Relaxed surfaces of GeFCl (P213)

Miller indices refer to the conventional cell with roughly a = 9.3 Å. A slab's termination, or an adsorbate's site, needn't be the most stable one. Unless it was free, the lattice is the bulk crystal's, which may come from another functional.

A (100) slab (24 Cl, 24 F and 24 Ge atoms), relaxed in r2SCAN with the first 42 atoms held:
72
Lattice="9.3858 0 0 0 9.3858 0 0 0 33.0069" pbc="T T F"
Ge 2.767 6.619 11.39
Cl 4.413 1.422 11.643
F 1.054 9.326 11.651
F 8.331 4.633 11.97
Cl 4.973 6.115 11.978
Ge 6.619 1.926 12.231
Cl 7.207 9.106 12.735
F 0.06 6.88 13.103
Ge 0.509 8.876 13.648
Ge 8.952 5.127 13.723
Cl 1.422 2.179 13.877
F 2.506 8.331 14.097
F 7.199 5.747 14.217
Cl 6.115 2.514 14.437
Ge 4.259 8.952 14.591
Ge 5.202 5.202 14.666
F 4.753 7.199 15.211
Cl 2.514 4.973 15.579
Ge 1.926 2.767 16.083
F 3.638 0.06 16.344
Cl 0.28 7.964 16.336
Cl 9.106 3.271 16.671
F 5.747 4.753 16.663
Ge 7.46 7.46 16.924
Cl 6.872 0.28 17.428
F 4.633 2.506 17.795
Ge 4.184 0.509 18.341
Ge 5.127 4.259 18.416
Cl 3.271 7.207 18.57
F 2.187 1.054 18.79
F 6.88 3.638 18.91
Cl 7.964 6.872 19.13
Ge 0.434 0.434 19.284
Ge 8.876 4.184 19.359
F 9.326 2.187 19.904
Cl 2.179 4.413 20.272
Ge 2.767 6.619 20.776
Cl 4.413 1.422 21.029
F 1.054 9.326 21.037
F 8.331 4.633 21.356
Cl 4.973 6.115 21.364
Ge 6.619 1.926 21.617
Cl 8.858 8.085 6.663
F 6.429 4.366 7.502
Ge 7.006 7.802 7.819
Cl 6.981 0.533 8.821
F 4.512 2.909 8.795
Ge 5.261 4.743 8.777
Ge 4.075 1.05 9.199
Cl 3.209 7.583 9.316
F 2.253 1.537 9.604
Ge 0.517 0.501 9.892
Cl 8.147 6.829 9.872
Ge 8.567 4.428 9.99
F 6.634 4.069 10.053
F 9.222 2.006 10.632
Cl 2.163 4.536 10.636
F 0.164 6.699 22.375
Cl 7.223 9.229 22.37
F 2.752 8.762 22.954
Ge 0.819 9.121 23.016
Cl 1.239 2.136 23.135
Ge 8.869 5.194 23.115
F 7.133 6.23 23.403
Cl 6.176 2.89 23.691
Ge 5.311 5.743 23.808
Ge 4.125 0.05 24.23
Cl 2.405 5.226 24.186
F 4.874 7.602 24.212
Ge 2.38 3.11 25.188
F 2.956 9.059 25.505
Cl 0.528 3.392 26.344
